Relaxed structures: Ni3Sb

One point defect at a time was put into Ni3Sb: Ni vacancy (site 2 of 3); Sb vacancy. The perfect cell has 32 atoms. Its lattice was held, and the atoms relaxed.

A neutral Ni vacancy (site 2 of 3) in Ni3Sb (I4/mmm), 32-atom cell, relaxed in r2SCAN:
{"group": "C2", "cell": {"a": 10.393, "b": 10.393, "c": 7.894, "beta": 109.22}, "sites": [["Ni", "2b", 0, 0.1245, 0.5], ["Ni", "2b", 0, 0.6256, 0.5], ["Ni", "2b", 0, 0.8751, 0.5], ["Ni", "4c", 0.0592, 0.0009, 0.2364], ["Ni", "4c", 0.0594, 0.4997, 0.2339], ["Ni", "4c", 0.1242, 0.3744, 0.9993], ["Ni", "4c", 0.1246, 0.6243, 0.9955], ["Ni", "4c", 0.1256, 0.8757, 0.0001], ["Ni", "4c", 0.1258, 0.1256, 0.0055], ["Ni", "4c", 0.1914, 0.7501, 0.7614], ["Ni", "4c", 0.1921, 0.2492, 0.7688], ["Ni", "4c", 0.2494, 0.8749, 0.4999], ["Ni", "4c", 0.2496, 0.625, 0.4978], ["Sb", "4c", 0.0635, 0.2528, 0.2665], ["Sb", "4c", 0.0646, 0.7502, 0.2585], ["Sb", "4c", 0.18, 0.4968, 0.7325], ["Sb", "4c", 0.1852, 0.0001, 0.7423]]}

A neutral Ni vacancy (site 2 of 3) in Ni3Sb (I4/mmm), 32-atom cell, relaxed in PBEsol:
{"group": "C2", "cell": {"a": 10.355, "b": 10.355, "c": 7.87, "beta": 109.2}, "sites": [["Ni", "2b", 0, 0.1243, 0.5], ["Ni", "2b", 0, 0.6258, 0.5], ["Ni", "2b", 0, 0.8751, 0.5], ["Ni", "4c", 0.0595, 0.0011, 0.2366], ["Ni", "4c", 0.0598, 0.5001, 0.2341], ["Ni", "4c", 0.1241, 0.3743, 0.9992], ["Ni", "4c", 0.1247, 0.6243, 0.9955], ["Ni", "4c", 0.1256, 0.1257, 0.0053], ["Ni", "4c", 0.1257, 0.8758, 0.0001], ["Ni", "4c", 0.1917, 0.7499, 0.7614], ["Ni", "4c", 0.1924, 0.2489, 0.7684], ["Ni", "4c", 0.2492, 0.8749, 0.4998], ["Ni", "4c", 0.2496, 0.6249, 0.4979], ["Sb", "4c", 0.0632, 0.2531, 0.2666], ["Sb", "4c", 0.0644, 0.7503, 0.2579], ["Sb", "4c", 0.1796, 0.4964, 0.7325], ["Sb", "4c", 0.1852, 0, 0.7427]]}

A neutral Sb vacancy in Ni3Sb (I4/mmm), 32-atom cell, relaxed in r2SCAN:
31
Lattice="-7.3491 0 0 0 7.3491 0 1.8373 1.8373 -7.4543" pbc="T T T"
Ni -5.506 1.843 -5.701
Ni -1.843 1.843 -5.655
Ni -5.506 5.506 -5.655
Ni -1.842 5.507 -5.627
Sb -0.006 7.343 -5.578
Sb -3.667 3.682 -5.517
Sb -0.008 3.683 -5.542
Sb -3.666 7.341 -5.542
Ni -3.679 1.832 -3.727
Ni 0.002 1.828 -3.745
Ni -5.517 3.67 -3.727
Ni -1.834 3.756 -3.658
Ni -3.593 5.515 -3.658
Ni -0.08 5.519 -3.675
Ni -1.83 7.269 -3.675
Ni -5.521 7.351 -3.745
Sb -5.515 1.834 -1.911
Sb -1.835 1.834 -1.939
Sb -5.515 5.514 -1.939
Ni -3.615 3.734 -1.791
Ni -0.059 3.733 -1.801
Ni -3.616 7.29 -1.801
Ni -0.058 7.291 -1.788
Ni -3.674 1.841 -0.011
Ni 0 1.844 -0.017
Ni -5.508 3.675 -0.011
Ni -1.839 3.693 -0.014
Ni -3.656 5.51 -0.014
Ni -0.019 5.508 -0.019
Ni -5.505 7.349 -0.017
Ni -1.841 7.33 -0.019

A neutral Sb vacancy in Ni3Sb (I4/mmm), 32-atom cell, relaxed in PBEsol:
31
Lattice="-7.3218 0 0 0 7.3218 0 1.8305 1.8305 -7.4326" pbc="T T T"
Ni -5.485 1.837 -5.682
Ni -1.836 1.837 -5.631
Ni -5.485 5.486 -5.631
Ni -1.835 5.487 -5.612
Sb -0.006 7.316 -5.556
Sb -3.654 3.668 -5.504
Sb -0.007 3.669 -5.534
Sb -3.653 7.315 -5.534
Ni -3.665 1.824 -3.716
Ni 0.002 1.824 -3.733
Ni -5.498 3.656 -3.716
Ni -0.079 5.496 -3.664
Ni -1.826 7.243 -3.664
Ni -5.498 7.324 -3.733
Ni -1.826 3.74 -3.649
Ni -3.582 5.495 -3.649
Sb -5.494 1.828 -1.904
Sb -1.829 1.828 -1.928
Sb -5.494 5.493 -1.928
Ni -3.597 3.724 -1.787
Ni -0.063 3.724 -1.799
Ni -3.598 7.259 -1.799
Ni -0.063 7.259 -1.788
Ni -3.661 1.832 -0.011
Ni 0 1.837 -0.019
Ni -5.489 3.661 -0.011
Ni -1.831 3.683 -0.013
Ni -3.638 5.491 -0.013
Ni -0.023 5.488 -0.02
Ni -5.485 7.322 -0.019
Ni -1.834 7.299 -0.02
